Relaxed surfaces of Rh7Te10 (P-1)

Miller indices refer to the conventional cell with roughly a = 8.8 Å, b = 9.0 Å, c = 10.5 Å, alpha = 76.2°, beta = 74.4°, gamma = 79.0°. A slab's termination, or an adsorbate's site, needn't be the most stable one. Unless it was free, the lattice is the bulk crystal's, which may come from another functional.

A (10-1) slab with O added as an adsorbate (1 O, 28 Rh and 40 Te atoms), relaxed in RPBE with the first 34 atoms held:
69
Lattice="9.0995 0 0 4.3941 15.0535 0 0 0 23.7257" pbc="T T F"
Te 7.399 11.5 5.831
Te 1.54 5.049 5.906
Te 10.187 14.588 5.861
Te 4.396 8.435 5.974
Te 6.236 14.93 6.037
Te 7.834 2.604 6.053
Te 12.522 12.249 6.312
Te 4.048 3.046 6.406
Rh 6.994 8.944 6.449
Rh 4.114 5.76 6.466
Te 6.82 6.221 6.531
Te 9.657 9.302 6.537
Rh 8.386 -0.001 6.558
Rh 1.363 2.402 6.565
Rh 9.901 12.008 6.576
Rh 6.04 1.424 7.726
Rh 8.798 4.505 7.787
Rh 4.855 10.332 7.836
Rh 7.643 13.353 7.752
Rh 1.331 0.229 8.896
Te 4.024 5.896 8.989
Te 6.744 8.873 9.021
Rh 12.052 12.211 9.025
Te 1.39 2.868 9.092
Rh 3.982 3.255 9.118
Te 9.433 11.89 9.122
Te 12.19 14.894 9.069
Rh 9.356 9.269 9.218
Te 4.09 0.413 9.284
Rh 6.623 6.251 9.257
Te 5.71 12.455 9.301
Te 6.758 3.487 9.411
Te 9.377 6.514 9.55
Te 2.985 9.454 9.471
Te 5.95 15.043 11.685
Te 4.155 3.017 11.814
Te 12.3 12.074 11.814
Rh 4.316 0.234 11.938
Te 6.81 6.1 11.928
Te 9.572 9.057 11.893
Rh 5.974 12.306 12.047
Rh 6.927 3.266 12.105
Te 9.526 3.631 12.122
Te 3.104 6.663 12.147
Te 5.856 9.679 12.096
Te 8.598 12.66 12.137
Rh 3.246 9.35 12.193
Te 6.889 0.649 12.284
Rh 9.569 6.276 12.331
Rh 7.624 8.202 13.449
Rh 2.123 1.996 13.476
Rh 4.866 5.09 13.491
Rh 10.348 11.112 13.453
Te 4.091 0.3 14.631
Rh 9.549 4.153 14.645
Rh 5.336 9.54 14.636
Rh 2.49 6.475 14.666
Te 5.542 12.252 14.715
Rh 8.193 12.622 14.703
Rh 6.773 0.941 14.815
Te 6.839 3.581 14.822
Te 2.742 9.215 14.91
Te 3.078 3.902 15.184
Te 9.04 6.659 15.183
Te 9.387 1.574 15.377
Te 5.081 6.965 15.369
Te 7.821 10.05 15.385
Te 10.572 12.479 15.696
O 11.494 14.197 15.656

A (10-1) slab with O added as an adsorbate (1 O, 28 Rh and 40 Te atoms), relaxed in RPBE with the first 34 atoms held:
69
Lattice="9.0995 0 0 4.3941 15.0535 0 0 0 23.7257" pbc="T T F"
Te 7.399 11.5 5.831
Te 1.54 5.049 5.906
Te 10.187 14.588 5.861
Te 4.396 8.435 5.974
Te 6.236 14.93 6.037
Te 7.834 2.604 6.053
Te 12.522 12.249 6.312
Te 4.048 3.046 6.406
Rh 6.994 8.944 6.449
Rh 4.114 5.76 6.466
Te 6.82 6.221 6.531
Te 9.657 9.302 6.537
Rh 8.386 -0.001 6.558
Rh 1.363 2.402 6.565
Rh 9.901 12.008 6.576
Rh 6.04 1.424 7.726
Rh 8.798 4.505 7.787
Rh 4.855 10.332 7.836
Rh 7.643 13.353 7.752
Rh 1.331 0.229 8.896
Te 4.024 5.896 8.989
Te 6.744 8.873 9.021
Rh 12.052 12.211 9.025
Te 1.39 2.868 9.092
Rh 3.982 3.255 9.118
Te 9.433 11.89 9.122
Te 12.19 14.894 9.069
Rh 9.356 9.269 9.218
Te 4.09 0.413 9.284
Rh 6.623 6.251 9.257
Te 5.71 12.455 9.301
Te 6.758 3.487 9.411
Te 9.377 6.514 9.55
Te 2.985 9.454 9.471
Te 12.336 12.082 11.738
Te 5.919 15.021 11.659
Te 4.152 3.017 11.804
Te 6.818 6.073 11.939
Rh 4.289 0.288 11.953
Te 9.566 9.112 11.996
Rh 5.957 12.282 11.99
Rh 6.939 3.257 12.101
Te 9.532 3.615 12.1
Te 5.907 9.651 12.138
Te 6.89 0.617 12.211
Te 3.112 6.661 12.154
Rh 3.279 9.337 12.224
Rh 9.584 6.256 12.341
Te 8.543 12.73 12.354
Rh 2.119 1.948 13.423
Rh 10.493 11.271 13.379
Rh 4.854 5.062 13.493
Rh 7.619 8.118 13.601
Rh 9.545 4.001 14.631
Te 5.706 12.232 14.648
Te 4.087 0.284 14.673
Rh 6.786 0.738 14.733
Rh 2.495 6.467 14.655
Rh 5.325 9.524 14.677
Te 6.845 3.442 14.815
Te 2.719 9.315 14.896
Rh 8.339 12.713 14.944
Te 3.067 3.86 15.165
Te 9.063 6.494 15.203
Te 11.034 13.151 15.232
Te 9.361 1.391 15.301
Te 5.026 6.912 15.403
Te 7.51 9.364 15.963
O 8.531 11.011 16.011

A (10-1) slab (28 Rh and 40 Te atoms), relaxed in RPBE with the first 34 atoms held:
68
Lattice="9.0995 0 0 4.3941 15.0535 0 0 0 23.7257" pbc="T T F"
Te 7.399 11.5 5.831
Te 1.54 5.049 5.906
Te 10.187 14.588 5.861
Te 4.396 8.435 5.974
Te 6.236 14.93 6.037
Te 7.834 2.604 6.053
Te 12.522 12.249 6.312
Te 4.048 3.046 6.406
Rh 6.994 8.944 6.449
Rh 4.114 5.76 6.466
Te 6.82 6.221 6.531
Te 9.657 9.302 6.537
Rh 8.386 -0.001 6.558
Rh 1.363 2.402 6.565
Rh 9.901 12.008 6.576
Rh 6.04 1.424 7.726
Rh 8.798 4.505 7.787
Rh 4.855 10.332 7.836
Rh 7.643 13.353 7.752
Rh 1.331 0.229 8.896
Te 4.024 5.896 8.989
Te 6.744 8.873 9.021
Rh 12.052 12.211 9.025
Te 1.39 2.868 9.092
Rh 3.982 3.255 9.118
Te 9.433 11.89 9.122
Te 12.19 14.894 9.069
Rh 9.356 9.269 9.218
Te 4.09 0.413 9.284
Rh 6.623 6.251 9.257
Te 5.71 12.455 9.301
Te 6.758 3.487 9.411
Te 9.377 6.514 9.55
Te 2.985 9.454 9.471
Te 5.938 15.04 11.676
Te 4.154 3.015 11.815
Te 12.328 12.095 11.755
Te 6.824 6.087 11.941
Te 9.601 9.098 11.923
Rh 4.288 0.247 11.965
Rh 5.952 12.282 12.005
Rh 6.927 3.247 12.111
Te 9.519 3.63 12.132
Te 5.877 9.661 12.1
Te 6.883 0.605 12.235
Te 3.117 6.658 12.155
Rh 3.257 9.342 12.199
Te 8.567 12.678 12.203
Rh 9.582 6.266 12.331
Rh 2.112 1.999 13.436
Rh 10.457 11.223 13.387
Rh 4.875 5.077 13.501
Rh 7.669 8.207 13.472
Rh 5.409 9.547 14.647
Te 4.101 0.282 14.693
Rh 9.55 4.101 14.662
Rh 2.523 6.506 14.667
Te 5.659 12.255 14.689
Rh 6.81 0.743 14.757
Te 6.865 3.456 14.82
Rh 8.326 12.612 14.781
Te 2.789 9.306 14.911
Te 3.079 3.896 15.169
Te 9.069 6.625 15.185
Te 10.926 13.123 15.246
Te 9.375 1.453 15.32
Te 5.109 6.966 15.367
Te 7.912 10.054 15.391
